Relaxed structures: SrZr0.25Hf0.75O3/KNbO3 on KNbO3(001)

Each layer is strained to the substrate's lattice, and an alloy is one ordered cell. In a superlattice, the layers' middles were held while the interfaces relaxed.

Bulk SrZr0.25Hf0.75O3, strained in its (001) plane, started from a⁻a⁻c⁺ tilts (SrZr0.25Hf0.75O3), relaxed in r2SCAN:
{"group": "P-1", "cell": {"a": 5.652, "b": 5.652, "c": 8.328, "alpha": 90.0, "beta": 90.0, "gamma": 90.0}, "sites": [["Hf", "1b", 0, 0, 0.5], ["Hf", "1e", 0.5, 0.5, 0], ["Hf", "1h", 0.5, 0.5, 0.5], ["O", "2i", 0.0134, 0.9421, 0.2512], ["O", "2i", 0.1998, 0.302, 0.0302], ["O", "2i", 0.2024, 0.2977, 0.4698], ["O", "2i", 0.2977, 0.7976, 0.5304], ["O", "2i", 0.3018, 0.8001, 0.9696], ["O", "2i", 0.4871, 0.4428, 0.7499], ["Sr", "2i", 0.0263, 0.503, 0.7492], ["Sr", "2i", 0.4739, 0.0029, 0.2508], ["Zr", "1a", 0, 0, 0]]}

A superlattice of the two layers (10 Hf, 11 K, 11 Nb, 72 O, 13 Sr and 3 Zr atoms), relaxed in r2SCAN:
120
Lattice="5.652 0 0 0 5.652 0 0.0036 -0.0461 49.221" pbc="T T T"
K 2.826 0.033 1.994
O 2.817 2.805 2.039
K 0 2.857 1.996
O 0.011 5.647 1.954
Nb 0.002 0.12 4.011
O 1.41 1.372 3.998
O 4.249 1.378 3.991
Nb 2.825 2.953 3.979
O 1.406 4.209 3.999
O 4.24 4.215 3.992
K 2.827 0.028 6.006
O 2.828 2.81 6.005
K 5.652 2.854 6.005
O 5.651 5.642 5.989
Nb 5.652 0 7.992
O 1.413 1.413 7.992
O 4.239 1.413 7.992
Nb 2.826 2.826 7.992
O 1.413 4.239 7.992
O 4.239 4.239 7.992
K 2.825 0 9.99
O 5.651 0 9.99
K 0.001 2.826 9.99
O 2.827 2.826 9.99
Nb 5.652 0 11.988
O 1.413 1.413 11.989
O 4.239 1.413 11.988
Nb 2.826 2.826 11.988
O 1.413 4.239 11.989
O 4.239 4.239 11.988
O 0.001 0 13.986
K 2.827 0 13.986
O 2.825 2.826 13.986
K 5.651 2.826 13.986
Nb 5.539 -0.001 15.983
O 1.45 1.412 15.985
O 4.277 1.412 15.989
Nb 2.711 2.826 15.986
O 1.451 4.24 15.982
O 4.279 4.236 15.986
O 0.009 -0.007 17.98
K 2.822 0.001 17.963
O 2.823 2.828 17.981
K 5.65 2.825 17.981
Nb 0.101 0.002 19.988
O 1.425 1.378 20.015
O 4.21 1.405 19.972
Nb 2.929 2.829 19.995
O 1.391 4.236 20.018
O 4.172 4.279 20.002
O 5.581 0.008 21.924
O 2.841 2.791 21.941
Sr 2.896 0.017 22.007
K 0.036 2.837 22.033
O 1.764 4.573 23.965
Zr 0.017 -0.001 24.104
O 3.913 1.092 24.077
Hf 2.829 2.829 24.107
O 1.13 1.709 24.191
O 4.523 3.951 24.22
Sr 2.821 -0.003 26.152
Sr 0.017 2.834 26.197
O 2.761 2.851 26.182
O 0.082 5.607 26.189
O 4.574 1.736 28.211
O 3.904 4.569 28.23
Hf 0.003 -0.01 28.272
O 1.749 1.073 28.304
Hf 2.83 2.821 28.273
O 1.082 3.895 28.343
Sr 2.843 -0.007 30.353
O 5.568 -0.003 30.355
O 2.919 2.8 30.364
Sr 5.631 2.81 30.36
O 1.071 1.749 32.4
O 1.768 4.565 32.399
Zr 5.653 -0.018 32.457
O 3.886 1.051 32.514
Hf 2.827 2.808 32.457
O 4.584 3.867 32.513
O 0.095 -0.023 34.562
Sr 2.808 -0.022 34.558
Sr 0.021 2.805 34.558
O 2.737 2.806 34.553
Hf 5.654 -0.025 36.648
O 4.574 1.722 36.589
Hf 2.828 2.801 36.648
O 3.907 4.548 36.591
O 1.749 1.055 36.704
O 1.081 3.88 36.706
Sr 2.848 -0.028 38.738
O 5.561 -0.027 38.734
O 2.919 2.796 38.743
Sr 5.634 2.797 38.738
Zr 5.653 -0.033 40.839
O 1.072 1.734 40.788
Hf 2.83 2.793 40.836
O 1.768 4.549 40.788
O 3.885 1.034 40.891
O 4.587 3.851 40.892
O 0.076 -0.031 42.949
Sr 0.018 2.784 42.94
O 2.757 2.793 42.931
Sr 2.813 5.611 42.94
Hf 0.005 -0.041 45.035
O 4.579 1.709 44.997
Hf 2.827 2.785 45.023
O 3.905 4.537 44.993
O 1.757 1.032 45.07
O 1.074 3.858 45.066
O 5.613 -0.042 47.129
O 2.875 2.793 47.102
Sr 5.645 2.779 47.127
Sr 2.836 5.604 47.127
O 1.25 1.47 49.035
O 1.52 4.364 49.041
O 4.138 1.199 49.074
O 4.415 4.089 49.079
Nb 5.651 -0.041 49.205
Hf 2.828 2.786 49.181
